Relaxed crystal structures

Ga3S4 (P-43m), relaxed in r2SCAN+rVV10:
{"group": "P-43m", "cell": {"a": 5.36}, "sites": [["Ga", "3c", 0, 0.5, 0.5], ["S", "4e", 0.2431, 0.2431, 0.2431]]}

Al3Se4 (P-43m), relaxed in r2SCAN+rVV10:
{"group": "P-43m", "cell": {"a": 5.519}, "sites": [["Al", "3c", 0, 0.5, 0.5], ["Se", "4e", 0.2373, 0.2373, 0.2373]]}

In3Se4 (P-43m), relaxed in r2SCAN+rVV10:
{"group": "P-43m", "cell": {"a": 5.97}, "sites": [["In", "3c", 0, 0.5, 0.5], ["Se", "4e", 0.2317, 0.2317, 0.2317]]}

Ga3Te4 (P-43m), relaxed in r2SCAN+rVV10:
{"group": "P-43m", "cell": {"a": 6.011}, "sites": [["Ga", "3c", 0, 0.5, 0.5], ["Te", "4e", 0.2295, 0.2295, 0.2295]]}

In3S4 (P-43m), relaxed in r2SCAN+rVV10:
{"group": "P-43m", "cell": {"a": 5.744}, "sites": [["In", "3c", 0, 0.5, 0.5], ["S", "4e", 0.2376, 0.2376, 0.2376]]}

Al3Se4 (P-43m), relaxed in PBEsol:
{"group": "P-43m", "cell": {"a": 5.508}, "sites": [["Al", "3c", 0, 0.5, 0.5], ["Se", "4e", 0.234, 0.234, 0.234]]}
